Relaxed structures from a DFT study of these cases:
- GaCl3 adsorbed on a full inhibitor layer of butanethiol (bound by BuSH → C4H9S* + ½ H2; 5.9 per nm²) on bare Mo(110)
- the reaction [C4H9S]* + GaCl3 → Cl* + [C4H9S]GaCl2* at a full inhibitor layer of butanethiol (bound by BuSH → C4H9S* + ½ H2; 5.9 per nm²) on bare Mo(110)
- the reaction GaCl3 → GaCl2* + Cl* at a full inhibitor layer of butanethiol (bound by BuSH → C4H9S* + ½ H2; 5.9 per nm²) on bare Mo(110)
- GaCl3 adsorbed on a full inhibitor layer of butanethiol (bound by BuSH → C4H9S* + ½ H2; 5.9 per nm²), less one molecule per cell, on bare Mo(110)
- the reaction GaCl3 → GaCl2* + Cl* at a full inhibitor layer of butanethiol (bound by BuSH → C4H9S* + ½ H2; 5.9 per nm²), less one molecule per cell, on bare Mo(110)
- the reaction [C4H9S]* + GaCl3 → Cl* + [C4H9S]GaCl2* at a full inhibitor layer of butanethiol (bound by BuSH → C4H9S* + ½ H2; 5.9 per nm²), less one molecule per cell, on bare Mo(110)

They can include metastable forms and reference structures, such as a clean host or a free molecule. Learned potentials proposed many of the starting structures, and made any amorphous part.

A slab (C32ClH72Mo88S8), relaxed in r2SCAN+rVV10 with the first 44 atoms held:
201
Lattice="12.9631 0 0 -6.1003 11.8623 0 0 0 30" pbc="T T F"
Mo 6.482 0 6
Mo 9.15 0.539 6
Mo 11.819 1.078 6
Mo 1.525 1.618 6
Mo 4.194 2.157 6
Mo 6.863 2.696 6
Mo 9.532 3.235 6
Mo -0.762 3.774 6
Mo 1.906 4.314 6
Mo 4.575 4.853 6
Mo 7.244 5.392 6
Mo -3.05 5.931 6
Mo -0.381 6.47 6
Mo 2.288 7.01 6
Mo 4.957 7.549 6
Mo 7.625 8.088 6
Mo -2.669 8.627 6
Mo 0 9.166 6
Mo 2.669 9.706 6
Mo 5.338 10.245 6
Mo -4.957 10.784 6
Mo -2.288 11.323 6
Mo 0 0 8.223
Mo 2.669 0.539 8.223
Mo 5.338 1.078 8.223
Mo 8.007 1.618 8.223
Mo 10.676 2.157 8.223
Mo 0.381 2.696 8.223
Mo 3.05 3.235 8.223
Mo 5.719 3.774 8.223
Mo 8.388 4.314 8.223
Mo -1.906 4.853 8.223
Mo 0.763 5.392 8.223
Mo 3.431 5.931 8.223
Mo 6.1 6.47 8.223
Mo 8.769 7.01 8.223
Mo -1.525 7.549 8.223
Mo 1.144 8.088 8.223
Mo 3.813 8.627 8.223
Mo 6.482 9.166 8.223
Mo -3.813 9.706 8.223
Mo -1.144 10.245 8.223
Mo 1.525 10.784 8.223
Mo 4.194 11.323 8.223
Mo 11.796 1.092 10.416
Mo -0.766 3.767 10.443
Mo 1.881 4.322 10.436
Mo 4.548 4.842 10.445
Mo 2.295 6.992 10.417
Mo 7.608 8.105 10.442
Mo 0.005 9.163 10.44
Mo 5.358 10.252 10.427
Mo -4.96 10.787 10.436
Mo -2.303 11.348 10.414
Mo 9.141 0.522 10.457
Mo 1.551 1.619 10.473
Mo 4.186 2.149 10.461
Mo 6.859 2.708 10.453
Mo 9.516 3.234 10.488
Mo 7.239 5.413 10.464
Mo -3.032 5.951 10.479
Mo -0.406 6.472 10.48
Mo 4.969 7.565 10.466
Mo -2.659 8.601 10.455
Mo 2.688 9.698 10.474
Mo 0.423 11.856 10.463
Mo -3.765 9.705 12.529
Mo -1.147 10.282 12.542
Mo 5.298 1.051 12.573
Mo 10.683 2.152 12.61
Mo 0.357 2.683 12.599
Mo 5.741 3.804 12.625
Mo 8.398 4.328 12.589
Mo 0.791 5.377 12.593
Mo 3.46 5.952 12.594
Mo 6.034 6.424 12.575
Mo 1.214 8.081 12.572
Mo 3.818 8.626 12.561
Mo 4.215 11.317 12.62
Mo 6.819 11.849 12.557
Mo 3.047 3.241 12.75
Mo -1.873 4.839 12.727
Mo 8.77 7.024 12.711
Mo 6.516 9.18 12.71
Mo 1.498 10.768 12.734
Mo 2.595 0.489 12.765
Mo 8.001 1.613 12.785
Mo -1.466 7.612 12.759
S -0.047 9.164 14.336
S -4.927 10.809 14.35
S 3.897 1.706 14.392
S 8.91 0.041 14.489
S -1.069 3.162 14.496
S 7.264 3.278 14.459
S 2.258 4.915 14.499
S -2.683 6.416 14.478
Cl 6.93 7.472 14.615
H 4.929 5.534 15.642
H 2.762 6.966 15.565
H 11.37 1.201 15.728
C 2.835 5.943 15.944
H 9.021 3.578 16.025
H 2.348 10.165 16.048
C 11.589 2.215 16.068
C 7.948 3.756 16.107
C 3.728 1.882 16.207
H 7.777 4.83 16.198
C -3.131 6.831 16.228
C -0.345 9.23 16.169
C -5.256 11.049 16.165
C 2.379 11.248 16.176
H 6.623 11.188 16.204
H 8.753 6.684 16.27
H -2.951 7.902 16.322
H -1.414 9.041 16.282
H 1.322 0.136 16.405
H 0.714 2.054 16.39
H 2.667 2.059 16.392
H 1.372 11.615 16.39
H 10.694 2.63 16.538
H 4.277 2.79 16.462
C 4.224 5.661 16.472
H -0.155 10.263 16.46
H -2.286 11.627 16.542
H 0.303 7.237 16.59
H 2.084 5.799 16.725
H 5.337 0.603 16.772
H 4.788 7.711 16.764
H 1.559 8.437 16.756
H 7.808 8.987 16.807
C 4.258 0.68 16.951
H 7.348 1.914 17.033
C -0.177 2.262 16.991
H 0.145 4.383 17.035
H 4.225 4.729 17.048
C 0.498 8.252 16.951
H 4.373 11.358 16.954
H 10.355 4.963 17.145
C -4.81 9.972 17.133
H -3.715 9.935 17.174
H 9.474 0.886 17.34
C 7.32 2.988 17.252
H 6.262 3.262 17.337
C -2.436 6.032 17.305
H -1.354 6.178 17.26
C 3.361 11.657 17.251
H 6.789 6.36 17.399
C 4.675 6.808 17.375
H -0.268 1.439 17.715
C 0.02 3.563 17.752
H 2.154 3.405 18.134
C 5.972 6.51 18.109
H 3.886 7.019 18.105
H -0.886 3.782 18.325
C 3.98 0.782 18.447
C 0.234 8.354 18.45
H 9.072 2.942 18.496
H 6.497 10.167 18.475
C 7.585 10.293 18.519
H 2.897 0.784 18.609
C 8.024 3.256 18.578
H -0.827 8.169 18.642
H 3.141 9.956 18.553
C 3.03 11.046 18.61
C 1.217 3.488 18.692
H 5.883 5.605 18.717
H 8.909 6.304 18.692
C -2.968 6.446 18.676
H -5.208 11.354 18.737
H 4.344 1.747 18.817
H 8.046 4.335 18.762
H 6.253 7.331 18.771
H -2.815 7.522 18.804
H 0.426 9.38 18.777
H 1.974 11.23 18.841
H 0.962 6.37 18.899
H -1.81 10.542 18.863
H -0.389 11.543 19.127
H 2.142 7.644 19.19
C -1.476 11.514 19.233
H 1.143 2.611 19.343
H 1.292 4.365 19.335
C 1.082 7.392 19.265
H 7.997 8.389 19.477
H 4.961 11.434 19.52
H 7.323 1.47 19.588
C -4.807 9.453 19.651
C 3.903 11.61 19.723
H 9.864 0.828 19.812
C 7.358 2.551 19.75
H 10.415 4.627 19.781
C -2.334 5.697 19.839
H -1.248 5.817 19.84
H -3.731 9.612 19.754
H 6.33 2.898 19.88
H 0.809 7.407 20.322
H -1.71 11.57 20.298
H 7.69 9.711 20.605
H 7.891 2.731 20.686
H 3.667 11.162 20.69
H -2.712 6.06 20.797

A molecule (C4Cl2GaH9S), relaxed in r2SCAN+rVV10:
17
C4Cl2GaH9S
C 0.403 0.464 2.364
C -0.049 0.159 0.942
C 0.75 0.933 -0.096
C 0.322 0.69 -1.535
S 0.747 -0.997 -2.144
H 1.455 0.205 2.503
H 0.291 1.526 2.593
H -0.178 -0.098 3.096
H -1.112 0.394 0.828
H 0.054 -0.915 0.752
H 0.641 2.007 0.096
H 1.816 0.707 0.011
H 0.849 1.357 -2.217
H -0.748 0.856 -1.665
Ga -1.106 -2.058 -1.903
Cl -1.221 -4.138 -2.276
Cl -2.916 -1.092 -1.349

A slab (C32Cl3GaH72Mo88S8), relaxed in r2SCAN+rVV10 with the first 44 atoms held:
204
Lattice="12.9631 0 0 -6.1003 11.8623 0 0 0 30" pbc="T T F"
Mo 6.482 0 6
Mo 9.15 0.539 6
Mo 11.819 1.078 6
Mo 1.525 1.618 6
Mo 4.194 2.157 6
Mo 6.863 2.696 6
Mo 9.532 3.235 6
Mo -0.762 3.774 6
Mo 1.906 4.314 6
Mo 4.575 4.853 6
Mo 7.244 5.392 6
Mo -3.05 5.931 6
Mo -0.381 6.47 6
Mo 2.288 7.01 6
Mo 4.957 7.549 6
Mo 7.625 8.088 6
Mo -2.669 8.627 6
Mo 0 9.166 6
Mo 2.669 9.706 6
Mo 5.338 10.245 6
Mo -4.957 10.784 6
Mo -2.288 11.323 6
Mo 0 0 8.223
Mo 2.669 0.539 8.223
Mo 5.338 1.078 8.223
Mo 8.007 1.618 8.223
Mo 10.676 2.157 8.223
Mo 0.381 2.696 8.223
Mo 3.05 3.235 8.223
Mo 5.719 3.774 8.223
Mo 8.388 4.314 8.223
Mo -1.906 4.853 8.223
Mo 0.763 5.392 8.223
Mo 3.431 5.931 8.223
Mo 6.1 6.47 8.223
Mo 8.769 7.01 8.223
Mo -1.525 7.549 8.223
Mo 1.144 8.088 8.223
Mo 3.813 8.627 8.223
Mo 6.482 9.166 8.223
Mo -3.813 9.706 8.223
Mo -1.144 10.245 8.223
Mo 1.525 10.784 8.223
Mo 4.194 11.323 8.223
Mo 11.798 1.096 10.435
Mo 1.544 1.599 10.438
Mo 6.836 2.724 10.439
Mo 1.878 4.341 10.435
Mo 7.256 5.378 10.44
Mo -3.058 5.958 10.437
Mo 2.655 9.723 10.438
Mo 5.355 10.228 10.435
Mo -2.306 11.336 10.424
Mo 0.392 11.844 10.437
Mo 9.15 0.543 10.452
Mo 4.185 2.164 10.452
Mo 9.547 3.231 10.472
Mo -0.782 3.767 10.462
Mo 4.555 4.854 10.47
Mo -0.378 6.471 10.474
Mo 2.298 7.001 10.458
Mo 4.963 7.542 10.459
Mo 7.603 8.094 10.451
Mo -2.658 8.617 10.459
Mo 0.012 9.166 10.465
Mo -4.948 10.781 10.464
Mo 7.987 1.598 12.543
Mo 5.332 1.044 12.562
Mo 0.395 2.689 12.575
Mo 3.042 3.261 12.613
Mo 8.389 4.337 12.629
Mo -1.904 4.836 12.608
Mo 0.813 5.405 12.627
Mo 6.135 6.479 12.592
Mo 8.787 6.99 12.643
Mo 1.14 8.057 12.617
Mo 3.845 8.64 12.567
Mo -3.795 9.704 12.583
Mo -1.128 10.238 12.574
Mo 4.239 11.268 12.584
Mo 6.862 11.846 12.572
Mo 5.753 3.747 12.712
Mo 3.394 5.895 12.683
Mo -1.521 7.538 12.712
Mo 6.504 9.158 12.678
Mo 1.544 10.798 12.744
Mo 2.67 0.538 12.755
Mo 10.636 2.101 12.762
S 9.169 0.577 14.354
S 4.073 2.05 14.385
S -0.984 3.458 14.367
S 4.656 7.267 14.355
S 0.22 9.52 14.418
S -4.788 11.099 14.431
S -2.82 6.685 14.642
S 7.225 3.757 14.693
H 7.445 6.03 15.546
H -2.614 8.891 15.644
H 1.273 1.087 15.921
H 1.314 4.135 15.949
H 0.16 11.327 15.94
H 4.218 3.738 16.024
C 7.188 5.07 16.002
H 0.28 5.548 16.02
C -2.867 7.907 16.047
C 1.223 0.012 16.124
C 9.064 1.019 16.147
H 8.928 2.102 16.114
C 4.058 2.663 16.15
C 0.152 10.248 16.123
C -0.768 3.686 16.189
C 4.511 7.424 16.195
H 5.476 9.332 16.243
H 6.163 5.113 16.378
H 3.507 7.818 16.368
H -3.908 7.933 16.386
H 6.574 7.973 16.403
H 8.138 0.573 16.513
H 11.178 0.917 16.456
H 3.036 2.508 16.506
C 0.441 4.557 16.463
H -0.83 9.977 16.515
H -5.881 11.639 16.489
H 6.075 2.093 16.574
H -0.651 2.687 16.615
H -1.695 4.132 16.557
H 4.577 6.42 16.619
H 2.234 10.057 16.616
H -2.819 11.565 16.626
H 9.168 4.646 16.662
C 5.592 8.347 16.715
H -0.894 7.507 16.783
C 10.261 0.637 16.988
C 5.096 2.051 17.066
C 8.159 4.657 17.092
C -1.928 7.449 17.149
C 1.259 9.815 17.057
C -3.804 11.411 17.083
H 4.206 11.413 17.132
H 4.871 0.995 17.245
H 1.235 8.726 17.18
H -3.904 10.335 17.248
H 7.938 3.625 17.388
H -2.114 6.39 17.361
H 2.84 5.112 17.811
H 1.817 6.547 17.805
C 0.72 4.685 17.957
H 10.1 2.436 18.136
H 8.388 6.562 18.082
H 2.375 1.358 18.246
H 5.393 3.856 18.194
C 1.938 5.552 18.244
C 5.564 8.514 18.233
H -1.902 9.311 18.224
H 6.546 10.425 18.152
C 10.186 1.362 18.332
C 8.147 5.526 18.343
H 1.095 11.582 18.273
C 2.205 0.289 18.418
C 5.156 2.805 18.396
H 0.868 3.686 18.386
C -2.069 8.251 18.437
C 1.098 10.496 18.415
H -0.16 5.104 18.457
H 4.573 8.853 18.549
H 7.636 9.085 18.511
H 5.713 7.519 18.69
C 6.638 9.486 18.699
H 1.185 0.205 18.803
H 9.261 1.074 18.844
H -0.655 1.39 18.75
H 7.136 5.539 18.768
H -3.102 8.179 18.799
H 0.111 10.246 18.819
H 7.171 2.187 18.901
H 4.165 2.807 18.866
H 10.135 4.914 18.96
H 3.16 10.43 19.083
H -1.899 11.627 19.096
C 11.374 1.11 19.245
H -0.078 7.813 19.186
H 2.107 5.674 19.316
C 6.181 2.23 19.364
C 9.129 5 19.384
C 2.17 10.112 19.42
H 11.446 0.058 19.528
C -1.115 7.79 19.531
C -2.926 11.635 19.472
H 2.202 9.029 19.572
H 5.914 1.216 19.669
H 8.833 4.005 19.724
H -1.338 6.766 19.839
H 6.57 9.724 19.763
H -3.178 10.615 19.77
H 11.298 1.696 20.162
H 6.262 2.841 20.264
H 9.186 5.65 20.257
H 3.154 0.397 20.368
H -1.187 8.425 20.418
H 1.992 10.575 20.392
Cl 4.913 5.473 20.838
Ga 5.711 7.397 21.252
Cl 7.792 7.647 21.591
Cl 4.406 8.971 21.813

A slab (C32Cl3GaH72Mo88S8), relaxed in r2SCAN+rVV10 with the first 44 atoms held:
204
Lattice="12.9631 0 0 -6.1003 11.8623 0 0 0 30" pbc="T T F"
Mo 6.482 0 6
Mo 9.15 0.539 6
Mo 11.819 1.078 6
Mo 1.525 1.618 6
Mo 4.194 2.157 6
Mo 6.863 2.696 6
Mo 9.532 3.235 6
Mo -0.762 3.774 6
Mo 1.906 4.314 6
Mo 4.575 4.853 6
Mo 7.244 5.392 6
Mo -3.05 5.931 6
Mo -0.381 6.47 6
Mo 2.288 7.01 6
Mo 4.957 7.549 6
Mo 7.625 8.088 6
Mo -2.669 8.627 6
Mo 0 9.166 6
Mo 2.669 9.706 6
Mo 5.338 10.245 6
Mo -4.957 10.784 6
Mo -2.288 11.323 6
Mo 0 0 8.223
Mo 2.669 0.539 8.223
Mo 5.338 1.078 8.223
Mo 8.007 1.618 8.223
Mo 10.676 2.157 8.223
Mo 0.381 2.696 8.223
Mo 3.05 3.235 8.223
Mo 5.719 3.774 8.223
Mo 8.388 4.314 8.223
Mo -1.906 4.853 8.223
Mo 0.763 5.392 8.223
Mo 3.431 5.931 8.223
Mo 6.1 6.47 8.223
Mo 8.769 7.01 8.223
Mo -1.525 7.549 8.223
Mo 1.144 8.088 8.223
Mo 3.813 8.627 8.223
Mo 6.482 9.166 8.223
Mo -3.813 9.706 8.223
Mo -1.144 10.245 8.223
Mo 1.525 10.784 8.223
Mo 4.194 11.323 8.223
Mo 11.817 1.057 10.426
Mo -0.731 3.75 10.415
Mo 4.561 4.852 10.425
Mo -3.037 5.934 10.431
Mo 2.286 7.035 10.424
Mo 7.611 8.106 10.426
Mo -2.634 8.601 10.41
Mo -0.026 9.165 10.431
Mo -4.939 10.751 10.385
Mo -2.303 11.352 10.394
Mo 6.494 0.021 10.469
Mo 9.145 0.52 10.49
Mo 1.538 1.65 10.496
Mo 4.203 2.173 10.514
Mo 6.873 2.716 10.474
Mo 9.498 3.241 10.45
Mo 1.897 4.319 10.487
Mo 7.237 5.378 10.464
Mo -0.365 6.468 10.474
Mo 4.965 7.575 10.482
Mo 2.668 9.718 10.483
Mo 5.33 10.235 10.465
Mo 10.683 2.214 12.531
Mo -1.88 4.835 12.53
Mo 3.47 5.863 12.546
Mo 8.753 7.047 12.522
Mo -1.181 10.212 12.521
Mo -6.09 11.846 12.524
Mo 2.614 0.458 12.597
Mo 5.318 1.036 12.614
Mo 0.816 5.359 12.638
Mo 6.141 6.534 12.608
Mo -3.807 9.727 12.572
Mo 1.456 10.735 12.611
Mo 0.319 2.656 12.682
Mo 5.76 3.896 12.717
Mo 8.458 4.382 12.737
Mo 1.103 8.089 12.655
Mo 3.907 8.629 12.698
Mo 8.011 1.606 12.771
Mo -1.581 7.497 12.757
Mo 6.573 9.238 12.782
Mo 4.189 11.39 12.762
Mo 3.063 3.166 12.912
S 11.883 1.096 14.324
S -2.985 5.959 14.317
S -0.427 8.961 14.378
S 3.76 1.413 14.476
S 7.273 3.273 14.518
S 5.411 8 14.499
S 2.509 11.789 14.464
Cl 4.228 4.641 14.595
Ga 2.421 7.232 14.551
Cl 1.164 3.843 14.689
S -4.837 10.146 14.699
H -3.275 8.638 15.746
H 8.039 8.029 15.889
H -1.048 4.537 16.009
H 7.407 5.147 15.985
C -4.299 8.918 16.001
H -1.597 10.248 15.967
C 12.141 0.706 16.117
C -2.792 5.758 16.146
C -0.632 9.737 16.051
H 0.151 10.496 16.07
C 8.323 0.344 16.233
H 0.231 0.429 16.181
C 3.174 1.319 16.23
C 7.052 4.129 16.166
C 5.317 8.61 16.246
H 2.634 0.372 16.312
H 7.258 0.589 16.291
H 2.462 2.142 16.338
H 5.974 4.181 16.317
H -0.688 6.223 16.279
H 4.287 8.957 16.338
H 5.988 9.468 16.297
H 5.442 11.669 16.284
H 8.883 1.27 16.365
H 9.496 4.945 16.402
C -1.379 5.421 16.559
H -3.158 6.677 16.607
Cl 2.428 6.826 16.715
H 10.759 2.192 16.805
H -0.52 2.669 16.902
H 4.91 2.318 16.998
H 4.978 0.566 17.124
C 11.762 1.827 17.056
H 8.78 3.266 17.145
H 5.038 6.659 17.091
H 2.094 10.239 17.135
C 4.311 1.43 17.227
H -1.366 8.077 17.188
H 0.378 8.26 17.234
C -0.563 8.816 17.246
H 3.696 10.945 17.162
H 6.672 7.279 17.271
C 5.616 7.563 17.299
C 2.634 11.184 17.271
C 7.724 3.473 17.352
C -4.394 9.541 17.385
H -3.72 10.407 17.433
H 7.562 9.945 17.538
H 7.256 2.505 17.557
H 0.617 4.21 18.026
C -1.337 5.157 18.064
H -1.957 4.278 18.274
H 0.712 0.264 18.447
H 8.085 5.327 18.378
H -3.048 8.21 18.416
C 11.81 1.381 18.519
H 8.238 7.728 18.504
C -4.062 8.598 18.539
C -0.675 9.605 18.548
H 11.181 0.494 18.645
C 7.615 4.359 18.589
C 0.068 4.952 18.612
H 0.644 5.875 18.559
H -1.816 5.99 18.593
H -1.629 10.144 18.575
H 0.104 10.373 18.559
C 3.791 1.519 18.659
C 5.238 8.099 18.678
H 4.178 8.369 18.654
C 2.38 11.751 18.668
H 7.423 0.162 18.755
H 9.032 0.828 18.776
H 3.168 2.415 18.75
H 6.558 4.574 18.782
H 3.131 0.668 18.861
H 0.895 1.956 18.901
H 5.789 9.029 18.87
C 0.255 1.08 19.011
H 11.368 2.163 19.146
H 5.581 2.398 19.504
H 4.906 6.196 19.65
H 5.494 0.643 19.675
C 4.904 1.562 19.694
H 9.32 3.552 19.658
H 0.044 4.618 19.652
H 2.243 9.84 19.683
C 8.255 3.736 19.822
C 5.481 7.112 19.809
H -1.329 7.98 19.837
H 0.417 8.187 19.767
C -0.533 8.726 19.784
H 3.837 10.581 19.765
C 2.766 10.793 19.785
H 6.536 6.835 19.88
C -4.189 9.278 19.897
H -3.518 10.138 19.971
H 0.259 0.792 20.064
H 7.79 2.778 20.069
H 7.756 9.642 20.058
H 4.507 1.68 20.704
H 8.16 4.388 20.692
H -3.945 8.595 20.713
H -0.57 9.318 20.701
H 5.182 7.53 20.772
H 2.524 11.207 20.766

A slab (C32Cl3GaH72Mo88S8), relaxed in r2SCAN+rVV10 with the first 44 atoms held:
204
Lattice="12.9631 0 0 -6.1003 11.8623 0 0 0 30" pbc="T T F"
Mo 6.482 0 6
Mo 9.15 0.539 6
Mo 11.819 1.078 6
Mo 1.525 1.618 6
Mo 4.194 2.157 6
Mo 6.863 2.696 6
Mo 9.532 3.235 6
Mo -0.762 3.774 6
Mo 1.906 4.314 6
Mo 4.575 4.853 6
Mo 7.244 5.392 6
Mo -3.05 5.931 6
Mo -0.381 6.47 6
Mo 2.288 7.01 6
Mo 4.957 7.549 6
Mo 7.625 8.088 6
Mo -2.669 8.627 6
Mo 0 9.166 6
Mo 2.669 9.706 6
Mo 5.338 10.245 6
Mo -4.957 10.784 6
Mo -2.288 11.323 6
Mo 0 0 8.223
Mo 2.669 0.539 8.223
Mo 5.338 1.078 8.223
Mo 8.007 1.618 8.223
Mo 10.676 2.157 8.223
Mo 0.381 2.696 8.223
Mo 3.05 3.235 8.223
Mo 5.719 3.774 8.223
Mo 8.388 4.314 8.223
Mo -1.906 4.853 8.223
Mo 0.763 5.392 8.223
Mo 3.431 5.931 8.223
Mo 6.1 6.47 8.223
Mo 8.769 7.01 8.223
Mo -1.525 7.549 8.223
Mo 1.144 8.088 8.223
Mo 3.813 8.627 8.223
Mo 6.482 9.166 8.223
Mo -3.813 9.706 8.223
Mo -1.144 10.245 8.223
Mo 1.525 10.784 8.223
Mo 4.194 11.323 8.223
Mo 11.815 1.095 10.444
Mo 1.528 1.607 10.429
Mo 7.261 5.39 10.418
Mo -3.036 5.967 10.434
Mo 2.311 6.976 10.436
Mo 4.959 7.544 10.44
Mo 7.61 8.102 10.437
Mo -0.002 9.155 10.443
Mo 2.644 9.728 10.424
Mo 5.355 10.234 10.434
Mo -2.296 11.329 10.401
Mo 6.487 0.015 10.494
Mo 9.135 0.519 10.46
Mo 4.194 2.177 10.474
Mo 6.865 2.696 10.465
Mo 9.525 3.224 10.475
Mo -0.779 3.781 10.466
Mo 1.897 4.304 10.495
Mo 4.583 4.86 10.46
Mo -0.386 6.478 10.457
Mo -2.662 8.623 10.463
Mo -4.966 10.77 10.458
Mo 1.151 8.09 12.542
Mo 3.809 8.634 12.536
Mo 2.658 0.541 12.557
Mo 10.661 2.106 12.613
Mo 3.108 3.259 12.627
Mo 8.428 4.363 12.568
Mo -1.842 4.875 12.626
Mo 0.811 5.399 12.611
Mo 6.152 6.484 12.564
Mo 8.799 6.983 12.612
Mo -3.836 9.738 12.608
Mo -1.208 10.257 12.57
Mo 4.19 11.315 12.598
Mo 6.814 11.808 12.598
Mo 5.307 1.005 12.659
Mo 0.4 2.623 12.714
Mo 5.746 3.8 12.654
Mo 3.426 5.977 12.733
Mo 6.45 9.14 12.722
Mo 1.502 10.746 12.728
Mo 7.989 1.617 12.791
Mo -1.519 7.572 12.787
S -0.063 9.131 14.343
S -1.208 3.319 14.385
S 4.913 7.538 14.359
S 8.927 0.031 14.479
Cl 2.028 1.971 14.538
S 7.423 3.349 14.462
S -5.335 10.461 14.463
S -2.894 6.54 14.613
Cl 2.016 5.437 14.791
Ga 4.675 3.033 14.904
S 5.434 0.846 15.225
H 9.123 3.903 16.007
H 5.84 10.231 16.001
C 8.039 3.922 16.113
H -3.095 8.485 16.078
H 6.93 8.837 16.056
C 6.887 9.925 16.072
H 2.595 10.155 16.087
H -2.08 10.952 16.052
C -1.366 3.192 16.224
H 7.719 4.965 16.19
H 3.508 7.054 16.197
C -3.389 7.437 16.177
H 8.483 7.394 16.179
C 4.503 7.503 16.174
H 1.593 7.769 16.227
C -0.143 9.007 16.195
C 2.53 11.243 16.189
H 0.097 6.892 16.261
C 4.224 0.109 16.391
H 3.284 0.663 16.365
H 10.815 2.448 16.391
H 1.501 11.529 16.417
H -1.733 4.176 16.531
H 4.429 8.553 16.472
H -1.202 8.979 16.453
H 0.288 1.875 16.575
H 0.285 9.93 16.581
H 0.69 3.574 16.734
H 5.515 5.693 16.689
C 0.592 7.78 16.666
C -0.087 2.832 16.947
H 4.527 11.61 16.933
H 7.653 2.007 16.998
Cl 3.927 3.588 16.958
H 6.46 7.143 17.022
C 5.45 6.721 17.054
C 3.486 11.776 17.237
H 9.462 0.997 17.332
C 7.537 3.065 17.255
H -1.719 6.727 17.333
H -4.334 10.246 17.287
C 7.559 10.475 17.311
H -5.491 11.568 17.341
H 6.463 3.22 17.385
H 9.834 5.693 17.383
C -2.811 6.741 17.396
C 4.839 0.163 17.783
H -0.266 11.566 17.768
H 4.989 1.212 18.056
H 1.895 5.879 18.082
C 0.695 7.685 18.187
H 0.193 5.594 18.39
C -0.325 2.73 18.452
H 9.317 3.106 18.481
H 3.926 6.288 18.493
C 4.932 6.716 18.491
H 1.458 8.386 18.544
H 7.022 8.771 18.498
H 3.456 10.05 18.525
H 5.842 10.053 18.526
H -2.29 10.299 18.526
H 11.944 1.905 18.649
C 8.252 3.359 18.57
C 1.026 6.263 18.622
H -0.248 8.006 18.648
C 6.919 9.859 18.554
C 3.22 11.12 18.593
C -3.244 7.363 18.718
H 1.504 1.639 18.845
H -0.826 3.638 18.811
H 8.211 4.434 18.775
H 8.626 7.386 18.76
H 4.835 7.748 18.847
H -2.918 8.408 18.756
H 2.146 11.174 18.809
C -2.108 11.334 18.838
H -3.09 11.814 18.888
H 1.646 3.371 19.083
H 5.881 4.882 19.093
C 0.974 2.52 19.217
C 5.815 5.916 19.434
H 7.612 1.519 19.524
H 6.829 6.323 19.478
H 5.076 11.721 19.549
C 7.619 2.593 19.725
H 1.227 6.193 19.693
C 4.001 11.759 19.733
H 9.827 0.947 19.851
H 6.58 2.9 19.868
H 9.923 5.569 19.921
C -2.7 6.608 19.924
H -1.607 6.594 19.921
C 7.504 10.353 19.869
H -5.51 11.442 19.944
H -4.41 10.066 19.963
H -0.481 10.843 20.181
C -1.45 11.349 20.21
H 0.797 2.384 20.286
H 5.415 5.91 20.45
H 4.822 0.512 20.547
H 8.151 2.758 20.664
H 6.964 9.934 20.721
H 3.808 11.254 20.681
H -3.026 7.063 20.861
H -2.065 10.848 20.961
